Relaxed point defects in Mg3Cu3Ga8 (Immm)

Each is one defect in a periodic cell, named by the atoms that it adds and removes. Nearby atoms may have rearranged, and its site needn't be the most stable one. Unless it was free, the lattice is the bulk crystal's, which may come from another functional.

One interstitial H atom (Cu6Ga16HMg6), relaxed in r2SCAN with the lattice free:
29
Lattice="-0.0034 9.6769 0.0289 2.0631 -14.499 5.8543 3.983 28.9949 -11.6673" pbc="T T T"
Ga 4.033 26.302 -10.412
Ga 4.043 31.886 -10.108
H 4.026 25.398 -8.928
Mg 4.042 29.011 -8.042
Ga 4.074 22.884 -7.565
Ga 4.044 25.376 -7.15
Cu 4.066 17.783 -5.782
Cu 4.04 20.992 -5.839
Ga 2.054 11.655 -4.325
Ga 2.049 17.353 -4.302
Ga 4.087 15.779 -4.065
Ga 4.076 13.236 -4.005
Mg 4.125 9.719 -3.58
Mg 2.085 14.511 -2.145
Ga 2.059 8.425 -1.84
Ga 2.078 10.954 -1.805
Ga 4.094 6.831 -1.543
Ga 4.108 12.52 -1.472
Mg 0.191 0.035 0.008
Cu 2.076 3.078 0.005
Cu 0.103 4.844 -0.021
Cu 4.049 4.847 0.009
Cu 2.108 6.605 -0.007
Mg 3.98 9.548 0.081
Ga 2.092 1.267 1.819
Ga 2.08 -1.28 1.879
Mg 2.06 -4.801 2.17
Ga 2.116 -7.673 4.278
Ga 2.089 -1.987 4.373
